Relaxed surfaces of SnTeSc2 (R-3m)

Miller indices refer to the conventional cell with roughly a = 4.2 Å, c = 20.1 Å. A slab's termination, or an adsorbate's site, needn't be the most stable one. Unless it was free, the lattice is the bulk crystal's, which may come from another functional.

A (10-14) slab (10 Sc, 5 Sn and 5 Te atoms), relaxed in r2SCAN+rVV10:
20
Lattice="4.1386 0 0 0 8.3623 0 0 0 26.769" pbc="T T F"
Sn 2.069 6.27 7.32
Te 2.069 2.119 7.406
Sc 0 4.283 7.619
Sc 0 8.301 7.65
Sc 2.069 6.352 10.339
Sc 2.069 2.002 10.462
Te 0 4.173 10.479
Sn 0 8.356 10.469
Sc 0 0.032 13.33
Sn 2.069 2.048 13.385
Sc 0 4.065 13.439
Te 2.069 6.229 13.385
Sc 2.069 2.095 16.307
Sn 0 4.103 16.3
Te 0 8.286 16.29
Sc 2.069 6.107 16.43
Sc 0 4.158 19.12
Sc 0 8.176 19.15
Te 2.069 1.978 19.363
Sn 2.069 6.189 19.449

A (10-17) slab (28 Sc, 14 Sn and 14 Te atoms), relaxed in r2SCAN+rVV10:
56
Lattice="8.2773 0 0 -2.0693 10.8181 0 0 0 30.8148" pbc="T T F"
Te -0.007 6.244 7.342
Sc 1.854 4.28 8.255
Sc 6.419 4.272 8.256
Sn 4.133 2.461 8.387
Sn 0.004 2.197 8.467
Sc 2.142 0.549 9.295
Sc 6.135 0.551 9.281
Te 2.085 9.263 9.63
Te 6.188 9.304 9.644
Sc -0.021 7.194 10.129
Sc 4.158 7.335 10.493
Sn 2.092 5.324 10.875
Sn 6.183 5.305 10.88
Sc 0.005 3.316 11.296
Sc 4.132 3.33 11.278
Te 6.203 1.263 12.044
Te 2.073 1.269 12.075
Sc 2.053 9.985 12.614
Sc 6.223 9.982 12.605
Sn 0.001 8.006 13.032
Sn 4.138 8.061 13.185
Sc 2.07 6.1 13.662
Sc 6.208 6.102 13.668
Te 0.002 4.017 14.227
Te 4.137 4.015 14.241
Sc 6.205 1.942 14.897
Sc 2.072 1.983 14.999
Sn 0.005 0.003 15.405
Sn 2.064 10.815 15.409
Sc -0.003 8.835 15.816
Sc 4.142 8.876 15.918
Te 2.067 6.801 16.587
Te 6.21 6.803 16.574
Sc 4.139 4.716 17.147
Sc 0 4.718 17.153
Sn 6.209 2.757 17.629
Sn 2.068 2.812 17.783
Sc 0.016 0.833 18.201
Sc 4.124 0.836 18.21
Te -0.004 9.549 18.74
Te 4.143 9.555 18.77
Sc 2.065 7.502 19.518
Sc 6.215 7.488 19.536
Sn -0.023 5.494 19.939
Sn 4.164 5.513 19.935
Sc 6.189 3.483 20.321
Sc 2.091 3.624 20.686
Te 4.159 1.514 21.171
Te -0.015 1.555 21.185
Sc -0.073 10.269 21.52
Sc 4.212 10.268 21.534
Sn 2.066 8.621 22.347
Sn 6.214 8.358 22.428
Sc 0.215 6.538 22.56
Sc 3.927 6.547 22.559
Te 2.076 4.574 23.473
